Relaxed structures: Pm-3m YPt3(110) on Fm-3m YN(100)

3 cells of YPt3(110) on 6 of YN(100), with [1-11] along [011]; the film is strained by +3.5% and −2.4% in the plane and −0.1% along its normal. The learned potential PET-MAD placed the film on the substrate, for up to three pairs of terminations. DFT then relaxed up to 6 Å on each side of the interface, with the rest of the substrate held and the rest of the film rigid, and the same atoms of each slab alone.

The interface (60 N, 36 Pt and 72 Y atoms), relaxed in r2SCAN+rVV10:
168
Lattice="6.9108 0 0 0 10.3662 0 0 0 48" pbc="T T F"
Y 1.728 1.726 6.635
Y 5.183 1.726 6.635
Y 1.728 5.181 6.635
Y 5.183 5.181 6.635
Y 1.728 8.636 6.635
Y 5.183 8.636 6.635
N 3.451 3.452 6.672
N 6.906 3.452 6.672
N 3.451 6.907 6.672
N 6.906 6.907 6.672
N 3.451 10.363 6.672
N 6.906 10.363 6.672
Y 0.003 0 9.017
Y 3.459 0 9.017
N 1.723 1.727 8.999
N 5.178 1.727 8.999
Y 0.003 3.456 9.017
Y 3.459 3.456 9.017
N 1.723 5.182 8.999
N 5.178 5.182 8.999
Y 0.003 6.911 9.017
Y 3.459 6.911 9.017
N 1.723 8.638 8.999
N 5.178 8.638 8.999
N 0 0 11.47
N 3.455 0 11.47
Y 1.728 1.728 11.47
Y 5.183 1.728 11.47
N 0 3.455 11.47
N 3.455 3.455 11.47
Y 1.728 5.183 11.47
Y 5.183 5.183 11.47
N 0 6.911 11.47
N 3.455 6.911 11.47
Y 1.728 8.639 11.47
Y 5.183 8.639 11.47
Y 0 0 13.913
Y 3.455 0 13.913
N 1.728 1.728 13.913
N 5.183 1.728 13.913
Y 0 3.455 13.913
Y 3.455 3.455 13.913
N 1.728 5.183 13.913
N 5.183 5.183 13.913
Y 0 6.911 13.913
Y 3.455 6.911 13.913
N 1.728 8.639 13.913
N 5.183 8.639 13.913
N 0 0 16.356
N 3.455 0 16.356
Y 1.728 1.728 16.356
Y 5.183 1.728 16.356
N 0 3.455 16.356
N 3.455 3.455 16.356
Y 1.728 5.183 16.356
Y 5.183 5.183 16.356
N 0 6.911 16.356
N 3.455 6.911 16.356
Y 1.728 8.639 16.356
Y 5.183 8.639 16.356
Y 0 0 18.8
Y 3.455 0 18.8
N 1.728 1.728 18.8
N 5.183 1.728 18.8
Y 0 3.455 18.8
Y 3.455 3.455 18.8
N 1.728 5.183 18.8
N 5.183 5.183 18.8
Y 0 6.911 18.8
Y 3.455 6.911 18.8
N 1.728 8.639 18.8
N 5.183 8.639 18.8
N 0 0 21.243
N 3.455 0 21.243
Y 1.728 1.728 21.243
Y 5.183 1.728 21.243
N 0 3.455 21.243
N 3.455 3.455 21.243
Y 1.728 5.183 21.243
Y 5.183 5.183 21.243
N 0 6.911 21.243
N 3.455 6.911 21.243
Y 1.728 8.639 21.243
Y 5.183 8.639 21.243
Y 0 0 23.686
Y 3.455 0 23.686
N 1.728 1.728 23.686
N 5.183 1.728 23.686
Y 0 3.455 23.686
Y 3.455 3.455 23.686
N 1.728 5.183 23.686
N 5.183 5.183 23.686
Y 0 6.911 23.686
Y 3.455 6.911 23.686
N 1.728 8.639 23.686
N 5.183 8.639 23.686
Y 1.717 1.735 26.132
Y 5.168 1.727 26.121
Y 1.739 5.177 26.132
Y 5.199 5.182 26.122
N 0.015 6.908 26.133
N 3.464 6.912 26.117
Y 1.725 8.637 26.102
Y 5.188 8.64 26.125
N 3.445 10.365 26.125
N 6.9 10.36 26.131
N 3.44 3.45 26.157
N 0.014 3.466 26.159
N 5.162 1.715 28.383
N 5.21 5.187 28.39
N 1.726 8.639 28.383
Y 3.485 6.924 28.481
Y 3.384 10.361 28.54
Y 6.897 10.353 28.512
N 1.65 1.763 28.553
Y 3.45 3.429 28.58
Y 0.001 3.473 28.556
N 1.8 5.139 28.615
Y 0.068 6.919 28.57
N 5.195 8.642 28.596
Pt 5.052 1.328 30.418
Pt 5.235 5.604 30.428
Pt 1.889 8.525 30.48
Y 5.04 8.659 31.169
Y 2.545 5.348 31.408
Y 0.69 1.725 31.537
Pt 2.952 0.19 31.759
Pt 0.277 6.899 31.772
Pt 5.036 3.478 31.897
Pt 0.483 9.522 32.887
Pt 5.228 0.881 33.04
Pt 0.481 4.334 32.98
Pt 4.926 6.116 33.029
Pt 2.755 7.837 32.957
Pt 2.743 2.72 33.057
Pt 5.069 8.698 34.337
Pt 2.722 5.259 34.422
Y 2.766 0.056 34.533
Pt 0.487 1.783 34.451
Y 0.434 6.974 34.548
Y 5.067 3.522 34.594
Pt 5.047 0.935 35.932
Pt 2.744 2.662 35.934
Pt 0.44 4.39 35.932
Pt 5.048 6.117 35.934
Pt 2.743 7.846 35.932
Pt 0.441 9.573 35.934
Y 0.45 1.791 37.331
Y 2.753 5.246 37.331
Y 5.057 8.702 37.331
Pt 2.772 0.051 37.43
Pt 5.076 3.507 37.43
Pt 0.469 6.962 37.43
Pt 5.024 0.96 38.837
Pt 2.771 2.656 38.762
Pt 0.417 4.415 38.837
Pt 5.075 6.112 38.762
Pt 2.72 7.871 38.837
Pt 0.468 9.567 38.762
Pt 0.326 1.916 40.141
Pt 2.629 5.371 40.141
Pt 4.933 8.826 40.141
Y 2.705 0.171 40.406
Y 5.009 3.627 40.406
Y 0.402 7.082 40.406
Pt 2.367 3.04 41.371
Pt 4.671 6.495 41.371
Pt 0.064 9.95 41.371

The strained slab of Pm-3m YPt3(110) alone (36 Pt and 12 Y atoms), relaxed in r2SCAN+rVV10:
48
Lattice="6.9108 0 0 0 10.3662 0 0 0 24" pbc="T T F"
Pt 4.736 1.263 6.572
Pt 0.131 4.714 6.57
Pt 2.433 8.17 6.571
Y 0.441 1.869 7.54
Y 2.745 5.326 7.539
Y 5.048 8.78 7.541
Pt 2.664 0.164 7.819
Pt 4.967 3.622 7.819
Pt 0.359 7.074 7.819
Pt 2.733 2.675 9.096
Pt 5.036 6.13 9.097
Pt 0.429 9.584 9.096
Pt 5.084 0.926 9.158
Pt 0.477 4.383 9.157
Pt 2.78 7.838 9.158
Pt 0.491 1.76 10.492
Pt 2.794 5.215 10.492
Pt 5.098 8.671 10.492
Y 2.769 0.046 10.616
Y 5.074 3.501 10.616
Y 0.466 6.956 10.616
Pt 5.066 0.917 11.999
Pt 2.763 2.644 12.002
Pt 0.459 4.372 11.999
Pt 5.066 6.1 12.002
Pt 2.762 7.828 11.999
Pt 0.459 9.555 12.002
Y 0.469 1.773 13.398
Y 2.772 5.228 13.398
Y 5.076 8.684 13.398
Pt 2.791 0.034 13.497
Pt 5.095 3.489 13.497
Pt 0.488 6.944 13.497
Pt 2.79 2.638 14.829
Pt 5.094 6.094 14.829
Pt 0.486 9.549 14.829
Pt 5.043 0.942 14.905
Pt 0.436 4.397 14.905
Pt 2.739 7.853 14.905
Pt 0.344 1.898 16.208
Pt 2.648 5.353 16.208
Pt 4.952 8.809 16.208
Y 2.724 0.153 16.473
Y 5.028 3.608 16.473
Y 0.42 7.064 16.473
Pt 2.386 3.022 17.438
Pt 4.689 6.477 17.438
Pt 0.082 9.932 17.438

The interface (60 N, 36 Pt and 72 Y atoms), relaxed in r2SCAN+rVV10:
168
Lattice="6.9108 0 0 0 10.3662 0 0 0 48" pbc="T T F"
Y 1.728 1.726 6.925
Y 5.183 1.726 6.925
Y 1.728 5.181 6.925
Y 5.183 5.181 6.925
Y 1.728 8.636 6.925
Y 5.183 8.636 6.925
N 3.451 3.452 6.962
N 6.906 3.452 6.962
N 3.451 6.907 6.962
N 6.906 6.907 6.962
N 3.451 10.363 6.962
N 6.906 10.363 6.962
Y 0.003 0 9.306
Y 3.459 0 9.306
N 1.723 1.727 9.289
N 5.178 1.727 9.289
Y 0.003 3.456 9.306
Y 3.459 3.456 9.306
N 1.723 5.182 9.289
N 5.178 5.182 9.289
Y 0.003 6.911 9.306
Y 3.459 6.911 9.306
N 1.723 8.638 9.289
N 5.178 8.638 9.289
N 0 0 11.759
N 3.455 0 11.759
Y 1.728 1.728 11.759
Y 5.183 1.728 11.759
N 0 3.455 11.759
N 3.455 3.455 11.759
Y 1.728 5.183 11.759
Y 5.183 5.183 11.759
N 0 6.911 11.759
N 3.455 6.911 11.759
Y 1.728 8.639 11.759
Y 5.183 8.639 11.759
Y 0 0 14.203
Y 3.455 0 14.203
N 1.728 1.728 14.203
N 5.183 1.728 14.203
Y 0 3.455 14.203
Y 3.455 3.455 14.203
N 1.728 5.183 14.203
N 5.183 5.183 14.203
Y 0 6.911 14.203
Y 3.455 6.911 14.203
N 1.728 8.639 14.203
N 5.183 8.639 14.203
N 0 0 16.646
N 3.455 0 16.646
Y 1.728 1.728 16.646
Y 5.183 1.728 16.646
N 0 3.455 16.646
N 3.455 3.455 16.646
Y 1.728 5.183 16.646
Y 5.183 5.183 16.646
N 0 6.911 16.646
N 3.455 6.911 16.646
Y 1.728 8.639 16.646
Y 5.183 8.639 16.646
Y 0 0 19.09
Y 3.455 0 19.09
N 1.728 1.728 19.09
N 5.183 1.728 19.09
Y 0 3.455 19.09
Y 3.455 3.455 19.09
N 1.728 5.183 19.09
N 5.183 5.183 19.09
Y 0 6.911 19.09
Y 3.455 6.911 19.09
N 1.728 8.639 19.09
N 5.183 8.639 19.09
N 0 0 21.533
N 3.455 0 21.533
Y 1.728 1.728 21.533
Y 5.183 1.728 21.533
N 0 3.455 21.533
N 3.455 3.455 21.533
Y 1.728 5.183 21.533
Y 5.183 5.183 21.533
N 0 6.911 21.533
N 3.455 6.911 21.533
Y 1.728 8.639 21.533
Y 5.183 8.639 21.533
Y 0 0 23.976
Y 3.455 0 23.976
N 1.728 1.728 23.976
N 5.183 1.728 23.976
Y 0 3.455 23.976
Y 3.455 3.455 23.976
N 1.728 5.183 23.976
N 5.183 5.183 23.976
Y 0 6.911 23.976
Y 3.455 6.911 23.976
N 1.728 8.639 23.976
N 5.183 8.639 23.976
N 0 0 26.386
N 3.456 0 26.418
Y 1.73 1.715 26.407
Y 5.171 1.716 26.409
N 3.467 3.467 26.425
N 6.888 3.458 26.428
Y 1.706 5.185 26.418
Y 5.205 5.181 26.418
N 0.023 6.909 26.428
N 3.444 6.899 26.425
Y 1.74 8.651 26.409
Y 5.181 8.651 26.407
N 1.736 1.736 28.704
N 5.173 8.628 28.705
Y 0.002 0 28.768
N 5.207 1.688 28.798
Y 3.403 3.478 28.785
N 1.701 5.15 28.819
N 5.212 5.216 28.82
Y 3.506 6.885 28.785
N 1.705 8.678 28.798
Y 3.457 0 28.948
Y 6.868 3.395 28.861
Y 0.043 6.972 28.859
Pt 5.442 1.201 30.909
Pt 1.295 4.605 30.947
Pt 5.628 5.763 30.947
Pt 1.482 9.168 30.909
Pt 3.328 2.68 31.322
Pt 3.606 7.7 31.316
Y 1.049 1.598 32.149
Y 5.881 8.773 32.159
Pt 3.463 0.003 32.419
Pt 5.817 3.474 32.455
Pt 1.114 6.897 32.455
Y 3.463 5.189 32.551
Pt 5.763 0.875 33.737
Pt 1.167 9.5 33.739
Pt 1.159 4.255 33.776
Pt 5.771 6.117 33.776
Pt 3.433 2.578 33.956
Pt 3.495 7.795 33.952
Pt 1.126 1.695 35.202
Pt 5.803 8.677 35.203
Y 3.465 0.003 35.298
Y 5.78 3.47 35.293
Pt 3.465 5.186 35.316
Y 1.149 6.902 35.292
Pt 5.756 0.867 36.704
Pt 3.477 2.594 36.706
Pt 1.149 4.322 36.704
Pt 5.781 6.049 36.706
Pt 3.453 7.778 36.704
Pt 1.174 9.505 36.706
Y 1.16 1.732 38.115
Y 3.464 5.187 38.115
Y 5.768 8.642 38.115
Pt 3.465 0.006 38.224
Pt 5.769 3.461 38.224
Pt 1.162 6.916 38.224
Pt 5.75 0.868 39.701
Pt 3.486 2.595 39.703
Pt 1.143 4.324 39.701
Pt 5.79 6.05 39.703
Pt 3.447 7.779 39.701
Pt 1.183 9.506 39.703
Pt 1.164 1.731 40.838
Pt 3.468 5.186 40.838
Pt 5.771 8.642 40.838
Y 3.464 0.003 41.051
Y 5.768 3.459 41.051
Y 1.161 6.914 41.051

The strained slab of Pm-3m YPt3(110) alone (36 Pt and 12 Y atoms), relaxed in r2SCAN+rVV10:
48
Lattice="6.9108 0 0 0 10.3662 0 0 0 23.04" pbc="T T F"
Pt 5.723 0.885 6.569
Pt 3.517 2.57 6.57
Pt 1.116 4.34 6.57
Pt 5.822 6.025 6.57
Pt 3.421 7.795 6.57
Pt 1.215 9.48 6.569
Y 3.469 5.182 7.75
Y 1.165 1.726 7.751
Y 5.773 8.638 7.751
Pt 3.469 -0.001 7.884
Pt 5.772 3.455 7.884
Pt 1.165 6.91 7.884
Pt 5.773 0.852 9.299
Pt 3.468 2.601 9.299
Pt 1.166 4.307 9.298
Pt 5.772 6.056 9.299
Pt 3.47 7.762 9.298
Pt 1.165 9.512 9.299
Pt 1.165 1.726 10.681
Y 5.772 3.454 10.734
Pt 3.469 5.182 10.681
Y 1.165 6.909 10.734
Pt 5.773 8.637 10.681
Y 3.469 10.365 10.734
Pt 5.76 0.862 12.129
Pt 3.481 2.59 12.131
Pt 1.153 4.318 12.129
Pt 5.784 6.045 12.131
Pt 3.457 7.773 12.129
Pt 1.177 9.5 12.131
Y 1.164 1.727 13.54
Y 3.468 5.183 13.54
Y 5.771 8.638 13.54
Pt 3.469 0.001 13.649
Pt 5.772 3.457 13.649
Pt 1.165 6.912 13.649
Pt 5.754 0.864 15.125
Pt 3.49 2.59 15.128
Pt 1.147 4.319 15.125
Pt 5.793 6.046 15.128
Pt 3.45 7.775 15.125
Pt 1.186 9.501 15.128
Pt 1.168 1.726 16.263
Pt 3.471 5.182 16.263
Pt 5.775 8.637 16.263
Y 5.771 3.454 16.476
Y 1.164 6.91 16.476
Y 3.468 10.365 16.476

The interface (60 N, 36 Pt and 72 Y atoms), relaxed in r2SCAN+rVV10:
168
Lattice="6.9108 0 0 0 10.3662 0 0 0 48" pbc="T T F"
Y 1.728 1.726 6.756
Y 5.183 1.726 6.756
N 3.451 3.452 6.794
N 6.906 3.452 6.794
Y 1.728 5.181 6.756
Y 5.183 5.181 6.756
N 3.451 6.907 6.794
N 6.906 6.907 6.794
Y 1.728 8.636 6.756
Y 5.183 8.636 6.756
N 3.451 10.363 6.794
N 6.906 10.363 6.794
Y 0.003 0 9.138
Y 3.459 0 9.138
N 1.723 1.727 9.121
N 5.178 1.727 9.121
Y 0.003 3.456 9.138
Y 3.459 3.456 9.138
N 1.723 5.182 9.121
N 5.178 5.182 9.121
Y 0.003 6.911 9.138
Y 3.459 6.911 9.138
N 1.723 8.638 9.121
N 5.178 8.638 9.121
N 0 0 11.591
N 3.455 0 11.591
Y 1.728 1.728 11.591
Y 5.183 1.728 11.591
N 0 3.455 11.591
N 3.455 3.455 11.591
Y 1.728 5.183 11.591
Y 5.183 5.183 11.591
N 0 6.911 11.591
N 3.455 6.911 11.591
Y 1.728 8.639 11.591
Y 5.183 8.639 11.591
Y 0 0 14.034
Y 3.455 0 14.034
N 1.728 1.728 14.034
N 5.183 1.728 14.034
Y 0 3.455 14.034
Y 3.455 3.455 14.034
N 1.728 5.183 14.034
N 5.183 5.183 14.034
Y 0 6.911 14.034
Y 3.455 6.911 14.034
N 1.728 8.639 14.034
N 5.183 8.639 14.034
N 0 0 16.478
N 3.455 0 16.478
Y 1.728 1.728 16.478
Y 5.183 1.728 16.478
N 0 3.455 16.478
N 3.455 3.455 16.478
Y 1.728 5.183 16.478
Y 5.183 5.183 16.478
N 0 6.911 16.478
N 3.455 6.911 16.478
Y 1.728 8.639 16.478
Y 5.183 8.639 16.478
Y 0 0 18.921
Y 3.455 0 18.921
N 1.728 1.728 18.921
N 5.183 1.728 18.921
Y 0 3.455 18.921
Y 3.455 3.455 18.921
N 1.728 5.183 18.921
N 5.183 5.183 18.921
Y 0 6.911 18.921
Y 3.455 6.911 18.921
N 1.728 8.639 18.921
N 5.183 8.639 18.921
N 0 0 21.364
N 3.455 0 21.364
Y 1.728 1.728 21.364
Y 5.183 1.728 21.364
N 0 3.455 21.364
N 3.455 3.455 21.364
Y 1.728 5.183 21.364
Y 5.183 5.183 21.364
N 0 6.911 21.364
N 3.455 6.911 21.364
Y 1.728 8.639 21.364
Y 5.183 8.639 21.364
Y 0 0 23.808
Y 3.455 0 23.808
N 1.728 1.728 23.808
N 5.183 1.728 23.808
Y 0 3.455 23.808
Y 3.455 3.455 23.808
N 1.728 5.183 23.808
N 5.183 5.183 23.808
Y 0 6.911 23.808
Y 3.455 6.911 23.808
N 1.728 8.639 23.808
N 5.183 8.639 23.808
Y 1.723 1.724 26.238
Y 5.183 1.73 26.231
Y 5.205 8.65 26.245
N 3.47 0.009 26.261
N 6.885 3.434 26.261
N 3.463 3.466 26.268
Y 1.727 5.196 26.268
Y 5.163 5.169 26.252
N 0.034 6.94 26.271
N 3.427 6.889 26.277
Y 1.734 8.629 26.254
N 0.001 10.36 26.263
N 1.729 1.724 28.484
N 5.234 5.178 28.55
N 5.173 8.646 28.512
Y 3.466 0.023 28.581
Y 0.005 3.418 28.592
N 1.6 5.187 28.715
Y 3.527 6.864 28.696
Y 6.855 6.957 28.653
Y 3.389 3.48 28.753
N 1.851 8.639 28.826
Y 0.042 10.354 28.776
N 5.156 1.73 28.861
Y 5.025 1.738 31.252
Y 0.495 5.186 31.334
Y 2.515 8.644 31.269
Pt 4.968 6.935 31.477
Pt 0.338 0.037 31.612
Pt 2.732 3.417 31.567
Pt 2.713 0.853 32.684
Pt 0.362 2.621 32.69
Pt 5.032 4.345 32.678
Pt 2.688 6.064 32.697
Pt 0.367 7.765 32.697
Pt 4.918 9.492 32.667
Pt 4.988 1.731 34.184
Pt 0.386 5.189 34.181
Y 4.98 6.92 34.238
Pt 2.668 8.647 34.178
Y 0.365 0.004 34.299
Y 2.699 3.461 34.278
Pt 2.693 0.852 35.663
Pt 0.37 2.617 35.664
Pt 5.006 4.315 35.661
Pt 2.672 6.069 35.664
Pt 0.384 7.762 35.665
Pt 4.962 9.521 35.661
Pt 0.378 0.007 37.091
Y 4.984 1.734 37.103
Pt 2.681 3.463 37.091
Y 0.377 5.189 37.103
Pt 4.985 6.918 37.091
Y 2.68 8.644 37.103
Pt 2.673 0.881 38.492
Pt 0.389 2.587 38.492
Pt 4.977 4.337 38.492
Pt 2.693 6.042 38.492
Pt 0.37 7.792 38.492
Pt 4.996 9.498 38.492
Y 0.378 0.009 40.04
Pt 4.989 1.74 39.962
Y 2.682 3.464 40.04
Pt 0.382 5.196 39.962
Y 4.985 6.919 40.04
Pt 2.685 8.651 39.962
Pt 2.731 0.858 41.231
Pt 0.334 2.62 41.234
Pt 5.035 4.313 41.231
Pt 2.638 6.075 41.234
Pt 0.428 7.768 41.231
Pt 4.941 9.53 41.234

The strained slab of Pm-3m YPt3(110) alone (36 Pt and 12 Y atoms), relaxed in r2SCAN+rVV10:
48
Lattice="6.9108 0 0 0 10.3662 0 0 0 23.04" pbc="T T F"
Y 4.988 1.734 6.594
Y 0.381 5.189 6.594
Y 2.685 8.644 6.594
Pt 0.381 0.006 6.797
Pt 2.685 3.461 6.797
Pt 4.989 6.916 6.797
Pt 2.706 0.876 7.927
Pt 0.36 2.591 7.926
Pt 5.01 4.331 7.927
Pt 2.664 6.047 7.926
Pt 0.402 7.786 7.927
Pt 4.967 9.502 7.926
Pt 4.988 1.733 9.411
Pt 0.381 5.189 9.411
Pt 2.685 8.644 9.411
Y 0.381 0.006 9.5
Y 2.685 3.461 9.5
Y 4.988 6.917 9.5
Pt 2.698 0.854 10.903
Pt 0.368 2.612 10.903
Pt 5.002 4.309 10.903
Pt 2.672 6.067 10.903
Pt 0.395 7.764 10.903
Pt 4.975 9.523 10.903
Pt 0.381 0.006 12.331
Y 4.988 1.732 12.343
Pt 2.685 3.462 12.331
Y 0.381 5.188 12.343
Pt 4.989 6.917 12.331
Y 2.684 8.643 12.343
Pt 2.677 0.88 13.732
Pt 0.393 2.586 13.732
Pt 4.981 4.335 13.732
Pt 2.697 6.041 13.732
Pt 0.374 7.791 13.732
Pt 5 9.496 13.732
Pt 4.993 1.739 15.202
Pt 0.386 5.194 15.202
Pt 2.689 8.65 15.202
Y 0.382 0.007 15.279
Y 2.686 3.463 15.279
Y 4.989 6.918 15.279
Pt 2.735 0.856 16.471
Pt 0.338 2.618 16.474
Pt 5.039 4.312 16.471
Pt 2.642 6.074 16.474
Pt 0.432 7.767 16.471
Pt 4.945 9.529 16.474
